Relaxed surfaces of Zn9Te10Be2As2Mn2 (P-4m2)

Miller indices refer to the conventional cell with roughly a = 4.2 Å, c = 36.0 Å. A slab's termination, or an adsorbate's site, needn't be the most stable one. Unless it was free, the lattice is the bulk crystal's, which may come from another functional.

A (100) slab (6 As, 6 Be, 6 Mn, 30 Te and 27 Zn atoms), relaxed in r2SCAN+rVV10 with the first 25 atoms held:
75
Lattice="4.2058 0 0 0 36.0173 0 0 0 24.7946" pbc="T T F"
Zn 0 0 11.346
Te 2.103 1.557 11.346
Be 0 6.012 11.346
Te 2.103 7.345 11.346
Zn 0 12.024 11.346
Te 2.103 13.579 11.346
Mn 0 18.009 11.346
As 2.103 19.458 11.346
Zn 0 23.993 11.346
Te 2.103 25.55 11.346
Be 0 30.005 11.346
Te 2.103 31.338 11.346
Zn 2.103 3.112 13.449
Te 0 4.68 13.449
Zn 2.103 8.912 13.449
Te 0 10.468 13.449
Zn 2.103 15.124 13.449
As 0 16.559 13.449
Mn 2.103 18.009 13.449
Zn 2.103 20.893 13.449
Te 0 22.438 13.449
Zn 2.103 27.105 13.449
Te 0 28.672 13.449
Zn 2.103 32.905 13.449
Te 0 34.46 13.449
Te 2.103 1.716 6.894
Te 2.103 13.732 6.886
Te 2.103 25.706 6.894
Te 2.103 7.357 6.985
Te 2.103 31.344 6.984
As 2.103 19.438 7.156
Mn 0 18.229 7.448
Zn 0 0.446 7.624
Zn 0 12.478 7.619
Zn 0 24.439 7.646
Be 0 6.367 7.7
Be 0 30.352 7.702
Zn 2.103 8.861 9.149
Zn 2.103 15.076 9.144
Zn 2.103 20.846 9.113
Zn 2.103 27.029 9.142
Zn 2.103 32.844 9.147
Zn 2.103 3.042 9.151
Te 0 10.449 9.221
Mn 2.103 17.965 9.237
Te 0 34.439 9.219
Te 0 4.625 9.333
As 0 16.501 9.314
Te 0 22.434 9.254
Te 0 28.615 9.337
Te 2.103 1.478 15.531
Te 2.103 7.347 15.546
Te 2.103 13.487 15.544
As 2.103 19.427 15.542
Te 2.103 25.489 15.545
Te 2.103 31.347 15.548
Be 0 5.997 15.568
Mn 0 17.953 15.592
Zn 0 23.92 15.639
Be 0 30 15.562
Zn 0 11.884 15.69
Zn 0 35.915 15.669
Zn 2.103 21.385 16.955
Zn 2.103 3.501 17.09
Zn 2.103 15.461 17.125
Zn 2.103 27.515 17.101
Zn 2.103 9.316 17.196
Zn 2.103 33.334 17.182
Mn 2.103 18.064 17.604
Te 0 4.812 17.702
Te 0 28.823 17.707
As 0 16.652 17.852
Te 0 22.52 17.873
Te 0 34.586 17.93
Te 0 10.571 17.952

A (1 1 12) slab (10 As, 10 Be, 10 Mn, 50 Te and 45 Zn atoms), relaxed in r2SCAN+rVV10 with the first 25 atoms held:
125
Lattice="5.948 0 0 0 50.7037 0 0 0 22.98" pbc="T T F"
Zn 2.974 2.282 11.408
Te 1.487 4.426 11.439
Te 1.487 17.028 11.365
Zn 2.974 19.188 11.412
Te 1.487 33.942 11.378
Zn 2.974 36.102 11.425
As 1.487 0.216 11.454
Zn 2.974 6.577 11.477
Te 1.487 8.73 11.516
Be 2.974 15.034 11.483
Te 1.487 21.339 11.451
Zn 2.974 23.492 11.49
Te 1.487 25.644 11.529
Be 2.974 31.949 11.497
Te 1.487 38.254 11.464
Zn 2.974 40.406 11.503
Te 1.487 42.557 11.541
As 1.487 46.767 11.526
Mn 0 48.843 11.49
Mn 2.974 48.843 11.49
Zn 2.974 10.881 11.555
Te 1.487 13.041 11.602
Zn 2.974 27.796 11.568
Te 1.487 29.956 11.615
Zn 2.974 44.701 11.572
As 1.333 4.351 7.05
Te 1.288 8.675 6.972
Te 1.326 12.96 7.026
Te 1.523 21.159 7.036
Te 1.364 25.573 6.977
Te 1.329 29.877 7.037
Te 1.527 38.067 7.044
Te 1.366 42.461 6.984
Te 1.325 46.733 7.016
As 1.664 0.289 7.347
Te 1.279 17.249 7.273
Te 1.276 34.162 7.286
Mn 0.101 2.256 7.378
Mn 2.848 2.502 7.686
Zn 2.353 6.439 7.68
Zn 2.529 10.795 7.735
Zn 2.576 23.417 7.692
Zn 2.556 27.725 7.734
Zn 2.587 40.312 7.715
Zn 2.533 15.076 7.811
Be 2.57 19.175 7.845
Zn 2.534 31.992 7.823
Zn 2.566 44.595 7.75
Be 2.572 36.084 7.855
Zn 2.569 48.748 7.894
Zn 0.091 4.431 9.191
Zn 0.054 21.282 9.21
Zn 0.066 38.188 9.226
Te 4.416 6.517 9.285
Zn 0.018 8.669 9.27
Zn 0.081 12.985 9.339
Te 4.486 19.121 9.276
Zn 0.086 25.619 9.27
Te 4.486 36.035 9.288
Zn 0.096 42.523 9.284
Mn 0.09 0.192 9.354
Mn 3.085 0.252 9.443
As 4.605 2.296 9.444
Te 4.479 10.844 9.411
Be 5.93 17.11 9.353
Te 4.527 23.46 9.358
Te 4.494 27.758 9.422
Zn 0.085 29.904 9.352
Be 5.93 34.024 9.369
Te 4.537 40.367 9.38
Te 4.5 44.668 9.44
Zn 0.108 46.796 9.35
As 4.518 48.842 9.403
Te 4.467 15.113 9.505
Te 4.467 32.028 9.517
Te 4.5 2.316 13.54
Te 4.467 14.955 13.463
Te 4.467 31.87 13.475
As 4.605 44.687 13.536
Mn 3.085 46.731 13.537
Zn 0.108 0.187 13.63
Te 4.537 6.616 13.6
Be 5.93 12.959 13.611
Zn 0.085 17.079 13.628
Te 4.494 19.225 13.558
Te 4.527 23.524 13.622
Be 5.93 29.873 13.627
Zn 0.081 33.998 13.641
Te 4.479 36.139 13.569
Mn 0.09 46.791 13.626
As 4.518 48.845 13.577
Zn 0.096 4.46 13.696
Te 4.486 10.948 13.692
Zn 0.086 21.364 13.71
Te 4.486 27.862 13.704
Zn 0.018 38.314 13.71
Te 4.416 40.466 13.695
Zn 0.066 8.795 13.754
Zn 0.054 25.701 13.77
Zn 0.091 42.552 13.789
Be 2.572 10.9 15.125
Be 2.57 27.808 15.135
Zn 2.569 48.939 15.086
Zn 2.566 2.388 15.23
Zn 2.534 14.991 15.157
Zn 2.556 19.258 15.246
Zn 2.533 31.907 15.169
Zn 2.529 36.188 15.245
Zn 2.587 6.671 15.265
Zn 2.576 23.566 15.288
Zn 2.353 40.544 15.3
Mn 2.848 44.482 15.294
Mn 0.101 44.727 15.602
As 1.664 46.694 15.633
Te 1.276 12.821 15.695
Te 1.279 29.734 15.707
Te 1.527 8.917 15.936
Te 1.329 17.107 15.943
Te 1.523 25.824 15.944
As 1.333 42.632 15.931
Te 1.325 0.251 15.964
Te 1.366 4.522 15.996
Te 1.364 21.41 16.003
Te 1.326 34.023 15.954
Te 1.288 38.308 16.008

A (101) slab (6 As, 6 Be, 6 Mn, 30 Te and 27 Zn atoms), relaxed in r2SCAN+rVV10 with the first 27 atoms held:
75
Lattice="4.2058 0 0 0 36.262 0 0 0 26.6596" pbc="T T F"
Te 2.103 12.512 11.165
Zn 2.103 31.951 11.317
Te 0 33.496 11.498
Mn 0 16.911 11.678
As 2.103 18.351 11.847
Zn 2.103 1.872 12.039
Te 0 3.428 12.221
Zn 0 22.855 12.373
Te 2.103 24.402 12.553
Zn 2.103 7.633 12.712
Te 0 9.177 12.893
Be 0 28.827 13.07
Te 2.103 30.151 13.224
Zn 2.103 13.802 13.433
As 0 15.228 13.599
Mn 2.103 16.668 13.767
Zn 0 34.799 13.767
Te 2.103 0.083 13.948
Zn 2.103 19.533 14.102
Te 0 21.067 14.281
Be 0 4.508 14.465
Te 2.103 5.832 14.619
Zn 2.103 25.703 14.822
Te 0 27.259 15.004
Zn 0 10.48 15.162
Te 2.103 12.024 15.342
Zn 2.103 31.463 15.495
Te 0 34.136 7.084
As 2.103 18.982 7.64
Zn 2.103 32.846 7.684
Mn 0 17.786 7.763
Te 0 4.067 8.009
Te 2.103 25.092 8.096
Zn 2.103 2.702 8.457
Te 0 9.855 8.485
Zn 0 23.74 8.698
Te 2.103 30.558 8.912
Zn 2.103 8.517 9.078
As 0 15.778 9.291
Mn 2.103 17.301 9.539
Be 0 29.502 9.48
Zn 0 35.226 9.498
Te 2.103 0.505 9.766
Zn 2.103 14.641 9.822
Zn 2.103 20.062 9.815
Te 0 21.595 10.098
Be 0 4.995 10.277
Te 2.103 6.332 10.44
Zn 2.103 26.05 10.526
Zn 0 10.917 10.886
Te 0 27.655 10.889
Te 0 33.038 15.647
Mn 0 16.496 15.884
As 2.103 17.818 15.966
Mn 2.103 14.817 16.126
Zn 2.103 1.293 16.318
Te 0 2.893 16.296
Zn 0 22.298 16.661
Te 2.103 23.861 16.71
Zn 2.103 7.09 16.979
Te 0 8.689 17.101
Be 0 28.547 17.235
Te 2.103 29.844 17.473
Zn 0 34.812 17.505
Zn 2.103 19.51 17.688
As 0 14.86 17.753
Be 0 4.435 18.118
Zn 2.103 13.502 18.287
Zn 2.103 25.792 18.432
Te 2.103 35.985 18.396
Te 0 20.596 18.654
Te 2.103 5.34 18.944
Zn 0 10.517 18.93
Te 0 26.998 19.167
Te 2.103 11.561 19.964
